Relaxed structures from a DFT study of interstitial H near the interface of monoclinic HfO2(001) on amorphous SiO2

They can include metastable forms and reference structures, such as a clean host or a free molecule. Learned potentials proposed many of the starting structures, and made any amorphous part.

A periodic cell (HHf50O178Si39, charge +1), relaxed in r2SCAN:
268
Lattice="11.4649 0 0 0.1224 11.5557 0 0 0 26.6217" pbc="T T T"
O 0.528 4.089 0.04
O 10.48 1.847 0.089
O 2.88 8.646 0.092
O 7.933 8.849 0.112
O 3.439 11.324 0.089
O 1.171 6.74 0.196
O 6.129 4.162 0.298
O 2.776 2.298 0.515
O 9.646 5.301 0.537
O 0.587 9.318 0.502
O 7.442 0.257 0.622
Hf 5.67 11.406 0.669
O 5.457 7.006 0.765
Hf 3.543 6.781 0.936
Hf 9.993 9.025 0.962
Hf 0.771 2.25 1.2
Hf 7.745 4.501 1.223
Hf 9.115 0.8 1.385
Hf 4.716 3.189 1.379
Hf 2.4 10.105 1.541
Hf 0.129 5.596 1.567
Hf 6.826 7.993 1.669
O 1.18 0.322 1.761
O 8.294 2.697 1.798
O 3.597 4.898 1.752
O 5.842 9.727 1.884
O 10.636 7.371 2.006
O 5.466 1.454 2.368
O 10.126 10.704 2.396
O 0.909 3.787 2.536
O 7.753 6.171 2.459
O 3.288 8.364 2.574
O 10.803 1.768 2.722
O 8.614 8.682 2.723
O 6.293 4.033 2.818
O 1.675 6.292 2.813
O 3.849 10.973 2.784
O 10.329 5.134 3.232
O 8.145 0.572 3.287
O 3.544 2.857 3.256
O 1.24 9.748 3.27
O 5.899 7.585 3.503
Hf 0.197 0.023 3.617
Hf 7.128 2.299 3.676
Hf 2.621 4.634 3.673
Hf 9.495 6.984 3.703
Hf 4.844 9.349 3.73
Hf 3.958 1.049 4.03
Hf 10.835 3.371 4.134
Hf 1.771 7.944 4.118
Hf 8.676 10.314 4.088
Hf 6.328 5.689 4.165
O 1.916 0.81 4.4
O 6.662 10.048 4.443
O 8.846 3.054 4.495
O 4.326 5.387 4.466
O 11.234 7.567 4.574
O 5.852 1.31 5.039
O 1.311 3.627 5.096
O 8.227 5.932 5.116
O 10.568 10.563 5.051
O 3.664 8.206 5.165
O 11.131 1.489 5.33
O 6.598 3.772 5.386
O 2.059 6.07 5.409
O 8.953 8.394 5.377
O 4.37 10.686 5.355
O 1.386 9.008 5.924
O 8.289 11.295 5.932
O 3.579 1.974 5.96
O 10.504 4.384 5.96
O 5.964 6.565 6.065
Hf 1.56 1.859 6.243
Hf 8.478 4.058 6.346
Hf 10.843 8.618 6.342
H 1.359 10.822 6.319
Hf 6.291 10.954 6.287
Hf 3.937 6.305 6.367
Hf 9.901 0.429 6.713
Hf 5.33 2.728 6.723
Hf 0.765 5.093 6.797
Hf 7.703 7.341 6.79
Hf 3.228 9.525 6.754
O 1.99 11.327 6.877
O 8.979 2.239 7.134
O 4.352 4.494 7.124
O 6.7 9.114 7.095
O 11.326 6.874 7.248
O 10.915 10.281 7.641
O 6.22 1.024 7.664
O 1.654 3.378 7.704
O 8.582 5.65 7.772
O 4.048 7.903 7.772
O 0.158 1.28 7.937
O 4.758 10.505 7.925
O 7.018 3.617 7.994
O 2.454 5.914 8.044
O 9.355 8.202 8.031
O 8.853 0.081 8.529
O 2.058 9.298 8.51
O 4.315 2.438 8.561
O 11.155 4.711 8.63
O 6.693 7.037 8.703
Hf 7.917 1.871 8.916
Hf 1.057 11.075 8.928
Hf 3.331 4.204 8.987
Hf 5.685 8.793 8.964
Hf 10.222 6.516 9.087
Hf 4.715 0.59 9.286
Hf 0.16 2.894 9.374
Hf 7.106 5.197 9.448
Hf 9.377 9.824 9.374
Hf 2.493 7.537 9.48
O 2.689 0.303 9.556
O 7.396 9.546 9.724
O 9.643 2.434 9.866
O 5.098 4.9 9.855
O 0.529 7.089 9.932
O 11.266 10.104 10.218
O 6.604 0.832 10.26
O 2.025 3.165 10.292
O 8.972 5.37 10.409
O 4.438 7.733 10.403
O 0.45 0.967 10.548
O 7.336 3.285 10.54
O 5.137 10.228 10.508
O 2.836 5.593 10.649
O 9.688 7.915 10.73
O 4.317 1.591 11.066
O 2.113 8.811 11.12
O 8.976 10.94 11.152
O 11.258 3.846 11.266
Hf 2.312 1.214 11.51
O 6.718 6.093 11.531
Hf 9.217 3.614 11.606
Hf 7.059 10.458 11.617
Hf 4.713 5.902 11.654
Hf 0.116 8.226 11.733
Hf 6.131 2.181 11.804
Hf 3.87 9.439 11.906
Hf 10.755 11.527 11.868
Hf 1.55 4.583 12.052
O 2.999 11.116 12.268
Hf 8.408 7.017 12.396
O 7.503 8.743 12.36
O 5.001 3.841 12.485
O 1.468 6.853 12.588
O 11.004 9.814 12.717
O 9.638 1.645 12.807
O 2.538 2.873 12.838
O 7.211 0.654 12.889
O 4.016 7.68 13.008
O 7.605 3.058 13.053
O 9.35 4.92 13.104
O 5.442 10.503 13.085
O 0.714 0.66 13.151
O 10.486 7.05 13.173
O 3.286 5.368 13.296
O 4.78 1.585 13.598
Si 3.99 3.09 13.551
Si 2.72 6.865 13.614
Si 8.248 1.694 13.663
O 0.47 4.759 13.67
Si 10.584 5.568 13.959
Si 5.032 0.042 14.251
O 1.609 9.835 14.27
O 8.084 6.931 14.365
Si 0.847 11.304 14.481
O 10.79 11.048 15.038
O 3.865 3.483 15.066
O 2.299 7.409 15.079
O 3.911 11.04 15.071
O 8.202 1.667 15.283
O 6.138 0.236 15.396
Si 1.605 8.807 15.543
O 8.952 9.142 15.518
O 10.403 5.387 15.555
O 1.525 0.424 15.735
Si 8.235 7.688 15.769
O 11.514 8.66 15.937
Si 10.342 9.799 15.99
Si 6.886 1.381 16.247
Si 2.908 11.13 16.324
O 5.995 2.739 16.419
O 6.772 7.863 16.406
Si 4.601 3.583 16.491
O 4.776 5.166 16.746
O 2.44 9.606 16.695
O 9.06 6.947 16.98
Si 10.269 5.881 17.091
O 3.541 2.985 17.539
O 10.219 10.354 17.484
O 3.446 0.333 17.572
O 0.183 6.583 17.565
O 7.198 0.787 17.713
O 4.581 7.713 17.652
Si 6.09 8.322 17.782
Si 4.219 6.148 17.918
O 6.322 9.91 17.862
O 2.642 5.984 18.123
O 10.015 4.727 18.242
Si 3.093 1.698 18.389
O 1.516 1.697 18.7
Si 7.032 11.082 18.725
Si 1.229 6.38 18.775
Si 10.068 10.594 19.063
O 5.015 5.651 19.235
O 6.672 7.7 19.178
O 8.471 10.689 19.376
O 10.746 0.381 19.451
O 1.375 7.736 19.623
O 3.991 1.738 19.714
Si 10.725 4.402 19.7
O 0.67 5.202 19.73
Si 0.39 1.478 19.851
O 10.767 9.381 19.885
O 5.945 11.373 19.882
O 11.029 2.849 19.976
Si 6.165 6.434 20.047
O 7.411 5.465 20.334
Si 0.746 8.933 20.48
O 1.825 10.154 20.454
Si 4.83 0.785 20.704
O 9.821 4.872 20.962
O 1.185 1.026 21.214
O 5.86 1.704 21.53
O 5.475 6.821 21.475
O 3.683 0.004 21.579
Si 8.347 5.018 21.573
Si 2.198 11.26 21.594
O 5.23 4.189 21.976
O 0.554 8.493 22.036
O 7.762 3.598 22.161
Si 6.261 3.002 22.376
Si 5.037 5.695 22.551
O 8.305 6.186 22.724
O 1.706 10.625 23.03
O 3.543 5.825 23.093
Si 0.746 9.338 23.399
O 6.065 2.49 23.914
O 5.991 5.819 23.857
Si 7.381 6.592 24.007
O 10.772 9.798 23.96
O 10.124 0.696 24.317
O 7.104 8.157 24.268
O 11.234 2.987 24.4
O 1.695 4.702 24.352
Si 3.213 5.178 24.547
O 8.271 10.411 24.496
O 3.529 1.427 24.585
O 1.342 8.405 24.583
O 10.686 5.498 24.753
Si 9.802 10.762 24.794
Si 4.804 2.433 24.897
O 4.119 3.885 24.94
Si 0.321 4.364 25.048
Si 11.083 1.614 25.189
O 8.118 6.018 25.346
Si 7.266 9.412 25.29
O 1.119 1.08 25.671
O 3.452 6.224 25.702
O 5.932 10.197 25.716
Si 9.671 6.211 25.781
Si 2.754 1.095 25.971
O 10.128 7.721 26.008
Si 1.382 8.223 26.179
O 5.208 1.826 26.372
O 9.965 10.774 26.418

A periodic cell (HHf50O178Si39, net moment 1 μB), relaxed in r2SCAN:
268
Lattice="11.4649 0 0 0.1224 11.5557 0 0 0 26.6217" pbc="T T T"
O 0.515 4.102 0.04
O 10.478 1.856 0.088
O 2.877 8.662 0.092
O 7.917 8.86 0.103
O 3.434 11.338 0.095
O 1.169 6.748 0.208
O 6.116 4.184 0.292
O 2.761 2.317 0.5
O 9.628 5.315 0.537
O 0.582 9.324 0.522
O 7.437 0.275 0.597
O 5.468 7.024 0.73
Hf 5.665 11.424 0.668
Hf 3.561 6.795 0.923
Hf 9.979 9.031 0.975
Hf 0.762 2.266 1.206
Hf 7.723 4.525 1.232
Hf 9.098 0.821 1.389
Hf 4.707 3.207 1.384
Hf 0.106 5.606 1.581
Hf 2.391 10.117 1.556
O 3.593 4.923 1.747
Hf 6.809 8.02 1.68
O 1.177 0.339 1.761
O 8.289 2.723 1.787
O 5.812 9.748 1.873
O 10.629 7.379 2.015
O 5.45 1.459 2.354
O 10.124 10.722 2.389
O 0.9 3.797 2.536
O 7.727 6.193 2.463
O 3.266 8.355 2.568
O 10.796 1.788 2.723
O 8.604 8.696 2.689
O 6.275 4.041 2.817
O 1.649 6.284 2.832
O 3.83 10.977 2.797
O 3.527 2.868 3.229
O 10.319 5.142 3.243
O 8.127 0.596 3.259
O 1.244 9.765 3.299
O 5.853 7.607 3.488
Hf 0.187 0.058 3.62
Hf 7.137 2.321 3.685
Hf 2.608 4.628 3.697
Hf 9.471 6.987 3.737
Hf 4.824 9.376 3.753
Hf 3.969 1.071 4.031
Hf 1.761 7.917 4.088
Hf 8.678 10.325 4.076
Hf 10.853 3.385 4.163
Hf 6.307 5.714 4.174
O 1.924 0.799 4.403
O 6.639 10.093 4.415
O 8.854 3.052 4.503
O 4.298 5.406 4.479
O 11.209 7.608 4.575
O 5.861 1.338 5.028
O 1.318 3.655 5.104
O 8.196 5.9 5.102
O 10.586 10.571 5.05
O 3.582 8.292 5.187
O 11.146 1.495 5.332
O 8.809 8.52 5.293
O 6.594 3.786 5.386
O 2.041 6.136 5.433
O 4.386 10.743 5.367
H 0.999 9.996 5.679
O 3.59 2.042 5.91
O 1.301 9.108 5.92
O 8.297 11.332 5.902
O 10.502 4.402 5.971
O 5.95 6.596 6.047
Hf 1.59 1.745 6.285
Hf 6.319 10.962 6.287
Hf 8.478 4.063 6.353
Hf 3.938 6.347 6.387
Hf 10.648 8.526 6.358
Hf 9.915 0.418 6.716
Hf 5.326 2.744 6.715
Hf 0.776 5.079 6.812
Hf 7.746 7.333 6.78
Hf 3.225 9.672 6.808
O 2.123 11.413 7.008
O 8.983 2.243 7.137
O 4.365 4.523 7.137
O 6.732 9.14 7.107
O 11.385 6.873 7.306
O 10.858 10.247 7.648
O 6.217 1.04 7.657
O 1.655 3.347 7.716
O 8.597 5.622 7.799
O 4.041 7.946 7.777
O 0.114 1.271 7.948
O 4.79 10.514 7.945
O 7.012 3.617 7.998
O 2.472 5.91 8.06
O 9.319 8.182 8.076
O 8.819 0.08 8.515
O 4.288 2.423 8.545
O 2.032 9.28 8.5
O 11.168 4.699 8.647
O 6.684 7.018 8.694
Hf 7.922 1.874 8.907
Hf 1.091 11.088 8.874
Hf 3.337 4.2 8.988
Hf 5.711 8.785 8.954
Hf 10.249 6.504 9.098
Hf 4.719 0.599 9.297
Hf 0.175 2.881 9.379
Hf 7.118 5.196 9.444
Hf 9.401 9.841 9.363
Hf 2.505 7.541 9.475
O 2.714 0.242 9.652
O 7.416 9.526 9.742
O 9.649 2.429 9.876
O 5.107 4.881 9.869
O 0.55 7.075 9.965
O 11.283 10.11 10.213
O 6.605 0.833 10.259
O 2.038 3.162 10.307
O 8.98 5.375 10.431
O 4.445 7.721 10.404
O 0.471 0.976 10.545
O 7.347 3.285 10.545
O 5.157 10.219 10.519
O 2.845 5.588 10.657
O 9.712 7.908 10.749
O 4.329 1.609 11.076
O 2.128 8.831 11.118
O 8.986 10.958 11.14
O 11.271 3.847 11.276
Hf 2.324 1.196 11.527
O 6.728 6.106 11.535
Hf 9.231 3.615 11.605
Hf 4.725 5.907 11.646
Hf 7.079 10.447 11.614
Hf 0.133 8.239 11.734
Hf 6.147 2.184 11.804
Hf 10.769 11.529 11.843
Hf 3.878 9.45 11.907
Hf 1.568 4.58 12.048
O 3.045 11.13 12.346
Hf 8.433 7.014 12.383
O 7.549 8.748 12.383
O 5.021 3.838 12.503
O 1.484 6.872 12.597
O 11.015 9.83 12.724
O 9.657 1.643 12.813
O 2.55 2.873 12.848
O 7.226 0.655 12.891
O 4.029 7.701 13.021
O 0.72 0.654 13.148
O 7.623 3.06 13.059
O 9.374 4.919 13.112
O 5.476 10.489 13.096
O 10.504 7.058 13.191
O 3.305 5.38 13.297
O 4.79 1.575 13.612
Si 4.005 3.08 13.551
Si 2.738 6.875 13.615
Si 8.265 1.694 13.66
O 0.497 4.77 13.678
Si 10.607 5.571 13.959
Si 5.047 0.029 14.25
O 1.616 9.821 14.274
O 8.097 6.919 14.367
Si 0.854 11.292 14.47
O 3.873 3.477 15.068
O 2.317 7.403 15.092
O 3.942 11.009 15.09
O 10.808 11.041 15.059
O 8.214 1.669 15.284
O 6.15 0.236 15.402
Si 1.614 8.796 15.547
O 8.961 9.135 15.53
O 10.422 5.381 15.561
O 1.548 0.42 15.716
Si 8.244 7.678 15.763
O 11.524 8.645 15.945
Si 10.355 9.787 15.996
Si 6.897 1.383 16.243
Si 2.918 11.12 16.318
O 6.005 2.74 16.429
O 6.781 7.859 16.406
Si 4.608 3.581 16.488
O 4.777 5.165 16.746
O 2.438 9.603 16.704
O 9.062 6.937 16.984
Si 10.275 5.876 17.09
O 3.548 2.985 17.541
O 10.232 10.334 17.496
O 3.443 0.33 17.573
O 0.184 6.582 17.578
O 7.21 0.789 17.714
O 4.587 7.713 17.652
Si 6.098 8.322 17.777
Si 4.223 6.149 17.915
O 6.33 9.91 17.864
O 2.646 5.987 18.133
O 10.022 4.722 18.246
Si 3.094 1.696 18.385
O 1.516 1.703 18.698
Si 7.039 11.085 18.722
Si 1.232 6.38 18.784
Si 10.074 10.59 19.069
O 5.02 5.65 19.231
O 6.677 7.702 19.177
O 8.477 10.69 19.38
O 10.75 0.381 19.452
O 1.376 7.735 19.633
O 3.987 1.734 19.713
Si 10.727 4.402 19.705
O 0.674 5.2 19.74
Si 0.395 1.478 19.852
O 10.77 9.384 19.905
O 5.951 11.377 19.879
O 11.032 2.849 19.984
Si 6.168 6.435 20.044
O 7.413 5.466 20.33
Si 0.751 8.933 20.493
O 1.832 10.152 20.459
Si 4.834 0.787 20.701
O 9.82 4.872 20.965
O 1.193 1.025 21.212
O 5.863 1.714 21.521
O 5.472 6.827 21.467
O 3.69 0.004 21.58
Si 8.345 5.025 21.575
Si 2.204 11.259 21.599
O 5.227 4.197 21.968
O 0.566 8.492 22.047
O 7.758 3.606 22.163
Si 6.255 3.01 22.376
Si 5.03 5.703 22.547
O 8.296 6.199 22.717
O 1.712 10.626 23.033
O 3.532 5.834 23.076
Si 0.744 9.344 23.41
O 5.985 5.83 23.849
O 6.052 2.496 23.908
O 10.765 9.815 23.942
Si 7.373 6.609 24.004
O 10.114 0.706 24.317
O 1.679 4.718 24.344
O 7.089 8.173 24.256
O 11.231 2.993 24.401
Si 3.198 5.193 24.536
O 8.267 10.416 24.486
O 3.519 1.435 24.582
O 1.327 8.417 24.6
O 10.672 5.505 24.753
Si 9.795 10.769 24.794
Si 4.79 2.446 24.895
O 4.107 3.899 24.912
Si 0.309 4.373 25.052
Si 11.079 1.619 25.191
O 8.111 6.034 25.336
Si 7.254 9.427 25.288
O 1.112 1.073 25.655
O 3.443 6.244 25.682
O 5.922 10.218 25.7
Si 9.662 6.224 25.784
Si 2.743 1.103 25.971
O 10.122 7.733 26.007
Si 1.375 8.232 26.199
O 5.197 1.848 26.367
O 9.963 10.773 26.412

A periodic cell (HHf50O178Si39, net moment 1 μB), relaxed in r2SCAN:
268
Lattice="11.4649 0 0 0.1224 11.5557 0 0 0 26.6217" pbc="T T T"
O 0.521 4.085 0.038
O 10.476 1.842 0.087
O 2.864 8.64 0.076
O 7.923 8.844 0.106
O 3.435 11.322 0.076
O 1.149 6.733 0.178
O 6.13 4.164 0.298
O 2.766 2.297 0.508
O 9.636 5.297 0.526
O 0.572 9.315 0.489
O 7.435 0.258 0.608
Hf 5.661 11.406 0.683
O 5.431 7.014 0.764
Hf 3.518 6.779 0.952
Hf 9.981 9.021 0.964
Hf 0.764 2.244 1.206
Hf 7.741 4.497 1.234
Hf 9.103 0.796 1.387
Hf 4.718 3.188 1.39
Hf 2.392 10.1 1.532
Hf 0.122 5.592 1.571
O 3.596 4.888 1.746
Hf 6.81 7.987 1.672
O 1.172 0.32 1.751
O 8.292 2.693 1.797
O 5.847 9.732 1.881
O 10.621 7.362 1.991
O 5.465 1.443 2.361
O 10.116 10.699 2.383
O 0.903 3.781 2.535
O 7.743 6.169 2.454
O 3.276 8.37 2.553
O 10.796 1.76 2.72
O 8.606 8.677 2.714
O 6.286 4.025 2.82
O 1.684 6.292 2.783
O 3.841 10.974 2.764
O 10.321 5.127 3.224
O 1.225 9.742 3.245
O 8.132 0.566 3.277
O 3.547 2.85 3.26
O 5.893 7.585 3.494
Hf 0.191 0.014 3.617
Hf 7.122 2.296 3.684
Hf 2.62 4.629 3.68
Hf 9.479 6.979 3.703
Hf 4.834 9.355 3.738
Hf 3.953 1.033 4.038
Hf 10.834 3.363 4.137
Hf 1.763 7.942 4.113
Hf 8.66 10.309 4.09
Hf 6.306 5.696 4.184
O 1.91 0.8 4.392
O 6.66 10.032 4.45
O 8.843 3.044 4.492
O 4.314 5.386 4.464
O 11.222 7.562 4.55
O 5.846 1.314 5.035
O 10.549 10.564 5.038
O 1.311 3.609 5.094
O 8.224 5.925 5.112
O 3.679 8.19 5.114
O 11.126 1.482 5.325
O 4.37 10.68 5.348
O 6.596 3.775 5.386
O 2.024 6.062 5.375
O 8.946 8.389 5.368
O 1.349 9.029 5.882
O 8.28 11.305 5.925
O 3.574 1.964 5.963
O 10.502 4.379 5.952
O 5.959 6.589 6.061
Hf 1.558 1.833 6.247
Hf 8.477 4.06 6.343
Hf 10.843 8.615 6.328
H 1.378 10.775 6.292
Hf 6.271 10.954 6.291
Hf 3.89 6.37 6.374
Hf 9.896 0.421 6.706
Hf 5.314 2.749 6.721
Hf 0.77 5.083 6.789
Hf 7.695 7.342 6.795
Hf 3.215 9.443 6.785
O 1.981 11.3 6.866
O 8.984 2.24 7.131
O 4.332 4.507 7.117
O 6.729 9.13 7.107
O 11.323 6.865 7.231
O 10.914 10.278 7.636
O 6.225 1.039 7.658
O 1.651 3.361 7.701
O 8.596 5.644 7.766
O 0.158 1.276 7.932
O 4.18 7.865 7.854
O 4.781 10.514 7.923
O 7.021 3.625 7.99
O 2.422 5.889 8.045
O 9.37 8.202 8.032
O 8.853 0.081 8.526
O 2.07 9.295 8.526
O 4.324 2.443 8.562
O 11.154 4.705 8.624
O 6.745 7.052 8.722
Hf 7.922 1.875 8.905
Hf 1.069 11.071 8.91
Hf 3.349 4.213 8.974
Hf 5.696 8.814 8.969
Hf 10.236 6.517 9.074
Hf 4.732 0.586 9.272
Hf 0.172 2.892 9.363
Hf 7.12 5.207 9.438
Hf 9.39 9.826 9.367
O 2.702 0.307 9.547
Hf 2.518 7.522 9.453
O 7.429 9.54 9.753
O 9.652 2.433 9.865
O 5.116 4.909 9.86
O 0.542 7.09 9.919
O 11.279 10.103 10.212
O 6.619 0.832 10.256
O 2.033 3.171 10.288
O 8.983 5.374 10.409
O 4.459 7.737 10.443
O 0.465 0.968 10.541
O 7.347 3.287 10.535
O 5.151 10.238 10.517
O 2.85 5.595 10.645
O 9.703 7.911 10.735
O 4.332 1.592 11.064
O 2.124 8.811 11.114
O 8.993 10.952 11.156
O 11.269 3.853 11.26
Hf 2.331 1.213 11.492
O 6.735 6.102 11.542
Hf 9.229 3.619 11.592
Hf 4.729 5.92 11.645
Hf 7.079 10.456 11.618
Hf 0.137 8.229 11.716
Hf 6.144 2.185 11.793
Hf 3.874 9.433 11.9
Hf 10.773 11.528 11.857
Hf 1.566 4.583 12.035
O 3.008 11.118 12.268
Hf 8.429 7.022 12.385
O 7.538 8.752 12.388
O 5.016 3.841 12.485
O 1.479 6.853 12.581
O 11.031 9.817 12.713
O 9.653 1.645 12.81
O 2.549 2.873 12.829
O 7.219 0.657 12.89
O 7.619 3.062 13.047
O 4.018 7.7 13.039
O 9.369 4.92 13.1
O 5.454 10.497 13.09
O 0.722 0.664 13.155
O 10.504 7.055 13.179
O 3.301 5.374 13.291
Si 4.001 3.088 13.539
O 4.791 1.586 13.599
Si 2.724 6.866 13.612
Si 8.26 1.698 13.654
O 0.492 4.76 13.666
Si 10.605 5.567 13.948
Si 5.039 0.042 14.242
O 1.615 9.832 14.276
O 8.098 6.921 14.366
Si 0.847 11.3 14.474
O 10.789 11.046 15.033
O 3.864 3.479 15.057
O 2.285 7.397 15.083
O 3.913 11.053 15.07
O 8.204 1.671 15.278
O 6.141 0.231 15.397
O 10.419 5.381 15.55
Si 1.609 8.802 15.544
O 8.955 9.138 15.53
O 1.517 0.412 15.743
Si 8.244 7.679 15.764
O 11.521 8.67 15.958
Si 10.344 9.803 15.99
Si 6.889 1.38 16.237
Si 2.909 11.124 16.319
O 5.995 2.735 16.419
O 6.782 7.852 16.41
Si 4.599 3.577 16.479
O 4.772 5.16 16.74
O 2.456 9.596 16.693
O 9.068 6.938 16.981
Si 10.278 5.875 17.081
O 3.538 2.981 17.53
O 10.213 10.377 17.48
O 3.441 0.326 17.574
O 0.19 6.577 17.562
O 4.585 7.708 17.648
O 7.202 0.788 17.708
Si 6.095 8.318 17.779
Si 4.222 6.143 17.911
O 6.326 9.906 17.86
O 2.646 5.98 18.13
O 10.024 4.723 18.237
Si 3.091 1.694 18.382
O 1.513 1.698 18.697
Si 7.032 11.084 18.717
Si 1.232 6.382 18.774
Si 10.065 10.602 19.058
O 5.019 5.644 19.226
O 6.668 7.701 19.181
O 8.469 10.693 19.378
O 10.741 0.387 19.461
O 1.378 7.743 19.615
O 3.986 1.741 19.709
Si 10.726 4.407 19.699
O 0.668 5.211 19.737
Si 0.392 1.481 19.852
O 10.768 9.383 19.871
O 5.942 11.377 19.872
O 11.035 2.855 19.98
Si 6.161 6.431 20.045
O 7.407 5.463 20.329
O 1.823 10.161 20.446
Si 0.746 8.938 20.472
Si 4.829 0.789 20.697
O 9.815 4.873 20.958
O 1.19 1.03 21.213
O 5.861 1.71 21.52
O 5.462 6.818 21.468
O 3.684 0.004 21.573
Si 8.341 5.022 21.572
Si 2.199 11.261 21.592
O 5.221 4.19 21.973
O 0.55 8.498 22.024
O 7.755 3.604 22.161
Si 6.253 3.005 22.378
Si 5.027 5.695 22.552
O 8.297 6.198 22.712
O 1.706 10.621 23.022
O 3.535 5.831 23.094
Si 0.737 9.338 23.393
O 5.99 5.82 23.848
O 6.058 2.486 23.909
O 10.762 9.807 23.938
Si 7.376 6.601 24.002
O 10.114 0.697 24.313
O 1.688 4.693 24.345
O 7.088 8.163 24.26
O 11.226 2.984 24.398
O 8.263 10.406 24.487
O 3.522 1.433 24.58
Si 3.202 5.18 24.551
O 1.326 8.401 24.572
O 10.681 5.495 24.746
Si 9.792 10.762 24.789
Si 4.798 2.436 24.899
O 4.121 3.891 24.921
Si 0.314 4.36 25.049
Si 11.077 1.61 25.189
O 8.116 6.02 25.33
Si 7.254 9.415 25.293
O 1.114 1.071 25.654
O 3.436 6.221 25.707
O 5.922 10.202 25.712
Si 9.667 6.211 25.776
Si 2.747 1.095 25.967
O 10.117 7.724 25.992
Si 1.365 8.217 26.172
O 5.201 1.832 26.37
O 9.958 10.767 26.407
